Relaxed surfaces of Ag2SiCdSe2Te2 (C2)

Miller indices refer to the conventional cell with roughly a = 8.8 Å, b = 11.6 Å, c = 6.2 Å, beta = 135.0°. A slab's termination, or an adsorbate's site, needn't be the most stable one. Unless it was free, the lattice is the bulk crystal's, which may come from another functional.

A (11-1) slab (6 Ag, 3 Cd, 6 Se, 3 Si and 6 Te atoms), relaxed in r2SCAN+rVV10 with the first 10 atoms held:
24
Lattice="6.1637 0 0 -3.067 6.6045 0 0 0 30.0179" pbc="T T F"
Ag 0.03 2.932 11.764
Se -1.683 4.876 12.727
Cd 3.112 0.233 13.224
Te 1.638 2.482 13.965
Si 3.127 4.431 14.525
Se 1.773 6.179 15.138
Ag 0.045 1.617 16.047
Te -1.549 3.833 16.463
Ag 0.06 5.921 17.291
Se 1.414 1.26 18.254
Se 4.482 2.214 7.344
Te -1.379 6.429 8.088
Cd -0.216 3.966 8.541
Si 3.173 1.612 9.031
Se 1.923 3.382 9.908
Ag 3.48 5.498 10.26
Te 4.614 0.809 10.974
Cd 3.082 3.259 18.665
Te 1.687 5.567 19.481
Si 0.087 0.914 20.088
Se -1.175 2.807 20.539
Ag -0.335 5.297 21.216
Ag 3.162 1.561 21.681
Te 0.956 0.334 22.396

A (11-1) slab (12 Ag, 6 Cd, 12 Se, 6 Si and 12 Te atoms), relaxed in r2SCAN+rVV10 with the first 24 atoms held:
48
Lattice="7.2819 0 0 -2.0898 11.1807 0 0 0 30.9811" pbc="T T F"
Ag 6.032 0.564 11.483
Ag 1.346 6.155 11.483
Te 1.431 1.076 11.899
Te 4.027 6.667 11.899
Ag 5.243 4.328 12.727
Ag 0.557 9.919 12.727
Se 0.445 5.064 13.69
Se 3.041 10.654 13.69
Cd 1.497 2.67 14.187
Cd 4.093 8.26 14.187
Te 4.157 3.059 14.928
Te -0.529 8.649 14.928
Si 5.298 0.888 15.488
Si 0.612 6.479 15.488
Se 0.172 1.38 16.101
Se 2.768 6.97 16.101
Ag 4.044 4.869 17.01
Ag -0.642 10.459 17.01
Te -0.557 5.381 17.426
Te 2.039 10.971 17.426
Ag 0.66 3.042 18.254
Ag 3.256 8.633 18.254
Se 3.144 3.778 19.217
Se -1.542 9.368 19.217
Se 2.606 1.051 8.143
Se 5.089 6.416 8.106
Te 3.821 9.744 8.974
Ag 0.267 0.645 9.15
Te 1.608 4.518 9.198
Cd 6.156 4.459 9.362
Cd 1.14 10.119 9.517
Si 5.078 7.738 9.895
Si 2.595 2.379 10.011
Se 4.793 2.674 10.652
Se -0.078 8.218 10.677
Cd 4.21 1.424 19.754
Cd -0.602 6.97 19.81
Te 2.13 7.311 20.347
Te 6.903 1.679 20.395
Si 3.334 5.196 21.062
Si -1.363 10.66 21.126
Se 0.89 11.074 21.521
Se 5.441 5.721 21.719
Ag -0.022 3.837 21.974
Ag 2.834 9.253 22.069
Ag 2.412 2.088 22.58
Te 2.252 4.611 23.251
Te 5.116 9.855 23.263

A (110) slab (6 Ag, 3 Cd, 6 Se, 3 Si and 6 Te atoms), relaxed in r2SCAN+rVV10 with the first 10 atoms held:
24
Lattice="6.2836 0 0 3.1272 6.5762 0 0 0 29.9972" pbc="T T F"
Te 7.71 5.769 11.907
Ag 3.156 3.745 12.645
Se 1.393 1.833 13.579
Ag 6.298 6.566 14.142
Te 4.886 4.269 14.735
Si 6.313 2.296 15.365
Se 4.949 0.558 15.983
Cd 3.171 5.011 16.805
Te 1.456 2.881 17.352
Ag 3.186 0.856 18.09
Se 7.255 4.474 7.965
Ag 2.871 6.035 8.365
Te 1.904 0.661 9.215
Ag 2.868 3.299 9.252
Si 6.29 5.137 9.922
Se 4.972 3.401 10.631
Cd 6.413 1.234 11.359
Se 4.563 5.504 18.98
Ag 6.422 3.779 19.67
Te 5.027 1.406 20.063
Si 3.238 5.968 20.843
Cd 2.787 1.945 21.579
Se 8.074 4.36 21.55
Te 4.587 6.494 22.826

A (120) slab (10 Ag, 5 Cd, 10 Se, 5 Si and 10 Te atoms), relaxed in r2SCAN+rVV10 with the first 16 atoms held:
40
Lattice="6.2836 0 0 -0.0585 16.9398 0 0 0 25.0881" pbc="T T F"
Si 0 4.026 11.424
Ag -0.029 12.499 11.428
Te 4.525 14.653 11.38
Se 4.92 2.181 11.45
Te 4.857 6.096 11.462
Cd -0.044 16.846 11.547
Ag -0.015 8.462 11.638
Se 4.491 10.388 11.698
Ag 3.156 1.786 13.541
Te 1.427 3.94 13.494
Si 3.127 10.253 13.538
Se 1.763 8.408 13.564
Te 1.7 12.324 13.575
Cd 3.142 6.133 13.661
Ag 3.113 14.689 13.752
Se 1.335 16.615 13.812
Se 4.088 14.55 7.329
Ag 5.905 16.086 8.147
Ag 5.946 13.243 8.431
Te 0.854 8.401 8.892
Si 3.015 14.605 9.342
Se 1.859 12.622 9.4
Te 1.818 16.87 9.364
Se 1.07 4.171 9.47
Ag 2.439 6.463 10.043
Cd 2.619 9.934 10.027
Ag 2.829 2.547 10.144
Cd 5.768 12.433 15.211
Te 4.997 1.644 15.623
Ag 0.203 8.552 15.659
Si -0.018 16.396 15.683
Te 4.293 10.173 15.77
Se 4.724 14.72 15.801
Ag 0.323 3.909 16.048
Se 4.189 5.586 16.034
Si 2.261 5.412 17.127
Cd 2.796 1.401 17.225
Te 1.308 16.082 17.729
Te 0.97 7.275 17.907
Se 1.715 3.558 18.275
